Relaxed structures from a DFT study of an O vacancy near the interface of amorphous Al2O3 on amorphous In3GaZn2O8

They can include metastable forms and reference structures, such as a clean host or a free molecule. Learned potentials proposed many of the starting structures, and made any amorphous part.

A reaction's end (Al52Ga10H2In30O157Zn20, charge +2), relaxed in HSE06:
271
Lattice="11 0 0 0 11 0 0 0 26.1985" pbc="T T T"
O 0.334 10.198 0.16
O 7.507 9.473 0.303
In 8.286 3.581 0.357
In 2.548 3.774 0.591
O 5.561 7.162 0.62
Zn 3.585 0.445 0.73
Zn 6.792 0.217 0.774
Ga 5.719 5.278 1.017
O 6 3.214 1.128
In 3.492 7.529 1.08
O 1.345 7.901 1.127
In 9.384 9.274 1.105
O 9.144 5.267 1.175
In 10.911 6.337 1.2
O 3.838 5.231 1.445
Zn 10.989 2.417 1.486
O 3.333 9.749 1.668
O 9.141 2.323 1.76
Zn 1.403 9.892 1.873
O 3.46 2.003 1.984
O 1.324 3.551 2.335
O 5.855 0.144 2.507
O 0.841 0.83 2.501
O 9.479 7.651 2.511
O 6.458 5.554 2.744
O 8.948 10.579 2.676
In 5.471 2.187 2.786
Zn 8.427 5.787 2.931
O 4.062 7.404 3.123
Ga 2.241 1.759 3.382
Zn 4.038 4.941 3.372
O 0.764 6.531 3.361
In 4.305 9.647 3.497
Ga 10.445 0.129 3.555
Zn 8.922 2.601 3.631
O 0.491 9.544 3.707
Ga 10.595 7.888 3.947
O 9.498 4.403 4.025
O 7.187 1.936 4.069
In 0.702 4.552 4.089
In 6.011 6.986 4.246
O 6.104 9.02 4.231
In 7.309 10.712 4.197
O 4.803 3.447 4.31
Zn 2.482 7.121 4.267
O 3.085 0.242 4.386
O 2.693 5.269 4.77
O 10.16 1.352 4.865
O 1.727 2.737 4.854
O 7.956 6.579 5.011
O 3.033 8.658 5.276
Zn 1.667 10 5.285
O 8.746 9.952 5.574
O 10.543 7.763 5.734
In 6.067 2.514 5.781
O 6.1 0.368 5.956
In 8.967 4.934 5.997
O 5.05 6.537 6.038
Zn 4.059 0.309 6.136
H 8.346 1.85 6.223
O 0.142 4.71 6.155
H 7.876 1.266 6.284
Zn 0.42 2.615 6.296
In 3.012 3.897 6.272
In 8.576 8.035 6.518
O 4.186 2.182 6.633
In 9.83 0.233 6.797
O 7.317 3.841 6.802
O 0.774 10.486 6.901
Zn 0.294 6.463 7.041
In 3.958 7.99 7.077
Zn 5.894 5.298 7.234
O 9.986 2.268 7.54
O 9.326 6.247 7.608
O 4.253 10.044 7.589
O 1.81 2.884 7.743
O 6.995 8.536 7.702
O 1.72 7.569 7.794
O 4.171 4.534 8.014
In 6.42 10.571 7.955
Ga 0.886 9.224 8.232
O 8.426 0.238 8.381
In 8.085 2.41 8.682
In 3.887 2.467 8.699
O 6.093 1.718 8.759
O 10.171 9.034 8.885
O 6.589 5.681 8.951
O 4.313 7.701 9.125
In 0.287 2.954 9.247
Zn 8.553 5.506 9.266
In 6.538 7.777 9.639
O 9.301 3.772 9.74
Zn 2.21 7.374 9.802
O 1.886 9.481 9.766
In 3.997 9.871 9.82
O 3.402 0.884 9.889
O 10.953 1.041 10.024
In 4.714 5.278 10.042
O 6.092 9.867 9.986
In 9.279 10.897 10.287
O 1.804 3.703 10.421
O 8.478 7.099 10.446
Ga 10.114 7.935 10.399
Zn 1.633 0.334 10.567
O 4.578 3.243 10.629
O 0.478 6.774 10.611
O 8.013 1.543 10.831
Zn 5.971 1.707 10.818
O 3.14 6.283 11.108
O 5.912 6.46 11.325
Ga 2.996 2.801 11.613
O 9.854 9.396 11.591
In 1.369 5.274 11.888
In 9.035 2.904 12.024
O 3.686 9.496 11.994
O 2.059 1.316 12.213
Zn 7.747 6.422 12.215
O 10.763 3.908 12.406
In 4.461 7.464 12.377
O 5.37 1.234 12.597
O 7.855 4.525 12.629
O 6.16 8.595 12.826
Zn 5.473 10.352 12.79
O 2.884 4.093 12.885
O 10 1.322 13.261
Ga 9.878 8.899 13.373
Ga 0.823 1.429 13.549
O 8.625 7.548 13.582
In 2.425 9.419 13.661
O 0.592 8.36 13.775
O 0.807 5.647 13.99
O 3.335 7.51 14.042
Al 10.884 4.19 14.133
Ga 5.907 1.956 14.196
O 5.65 3.802 14.292
Al 7.456 4.196 14.317
O 7.726 2.379 14.366
Zn 3.842 4.434 14.425
O 1.352 10.969 14.54
In 7.09 8.582 14.646
O 0.88 2.859 14.711
O 6.348 10.572 14.687
O 9.389 9.921 14.856
O 9.382 4.484 15.01
Al 0.712 7.055 14.965
In 9.132 1.061 15.218
O 7.221 5.672 15.386
O 3.031 9.385 15.737
O 5.234 1.591 15.945
O 4.026 5.771 15.931
Al 8.925 5.961 15.93
O 10.169 7.245 15.877
Al 3.599 7.634 15.879
O 5.59 7.696 15.978
O 1.883 6.858 16.23
Al 6.13 0.099 16.332
O 2.98 3.527 16.275
Al 9.743 8.95 16.337
Al 1.792 10.539 16.256
Al 5.736 5.873 16.432
Al 1.174 2.648 16.474
O 8.045 8.503 16.648
O 10.341 2.088 16.685
Al 2.356 5.187 16.716
O 7.812 0.435 16.814
O 1.993 1.155 16.889
O 0.264 9.731 16.939
Al 4.524 2.89 16.957
O 0.62 4.31 17.057
O 5.704 4.204 17.271
Al 9.751 3.6 17.429
O 5.476 9.871 17.412
O 8.868 5.18 17.523
Al 6.507 8.295 17.512
O 8.017 2.916 17.861
O 3.813 7.778 17.87
O 6.605 6.433 17.992
Al 7.252 4.494 18.128
O 2.558 10.289 18.233
Al 4.051 9.433 18.339
Al 7.895 1.262 18.364
O 4.164 2.043 18.444
O 2.513 5.322 18.465
Al 2.504 1.16 18.708
Al 0.807 9.647 18.674
O 1.397 2.596 18.848
Al 2.668 6.988 18.945
Al 1.073 4.394 19.095
O 6.442 0.645 19.19
O 10.164 3.531 19.235
O 1.293 8.028 19.174
O 6.794 8.582 19.265
O 10.125 9.123 19.284
O 9.3 0.926 19.389
O 0.011 5.776 19.509
O 0.747 0.234 19.575
Al 10.859 1.888 19.562
Al 7.197 6.857 19.701
Al 5.024 1.579 19.947
O 7.481 4.784 19.895
Al 10.641 7.474 19.931
Al 9.407 5.082 20.028
O 8.9 6.852 20.075
O 4.506 9.418 20.14
Al 6.353 10.045 20.29
Al 9.457 10.391 20.265
O 3.323 0.914 20.408
O 3.415 6.832 20.534
O 5.855 2.899 20.934
O 1.821 4.358 20.906
O 5.909 6.451 20.876
O 7.948 10.248 21.08
O 0.409 1.944 21.305
Al 6.091 4.704 21.294
Al 4.8 7.828 21.263
Al 0.923 0.23 21.448
O 5.537 0.421 21.417
Al 3.757 10.515 21.487
Al 2.93 5.546 21.622
O 0.138 7.471 21.645
O 2.044 9.872 21.573
O 10.384 10.447 21.744
O 9.753 4.724 21.754
O 6.134 8.832 21.971
Al 1.364 3.141 22.086
Al 6.409 1.777 22.242
O 4.341 4.628 22.21
Al 1.686 8.196 22.386
Al 0.146 5.815 22.563
O 3.616 8.332 22.568
Al 7.546 9.553 22.639
O 8.098 2.216 22.716
O 7.133 4.837 22.813
O 1.92 6.372 22.799
Al 8.691 3.942 22.928
O 2.756 2.442 22.984
O 0.691 4.119 23.334
O 3.931 10.936 23.318
Al 10.438 10.032 23.426
O 0.975 0.455 23.459
Al 4.11 3.446 23.503
O 8.97 8.914 23.479
O 7.021 0.016 23.638
O 5.551 2.415 23.68
Al 2.614 0.915 23.876
O 0.716 8.845 23.873
O 10.166 6.043 24.015
O 5.009 6.471 24.106
Al 8.309 1.246 24.226
Al 6.542 5.765 24.218
Al 4.121 7.922 24.184
Al 5.362 10.784 24.335
O 9.763 0.325 24.548
Al 9.286 7.439 24.456
O 9.242 3.637 24.6
O 7.579 7.101 24.836
O 5.363 9.096 24.826
Al 10.957 4.114 24.906
Al 0.457 0.747 25.285
O 3.987 3.432 25.294
O 2.809 8.096 25.335
O 2.29 0.816 25.566
Al 5.686 2.635 25.571
O 6.544 4.608 25.561
Al 1.033 8.556 25.614
O 7.441 1.808 25.658
O 5.176 0.78 25.805
O 0.311 2.469 25.753
Al 6.533 8.19 25.804
O 10.209 7.899 25.907
O 0.934 5.01 26.111
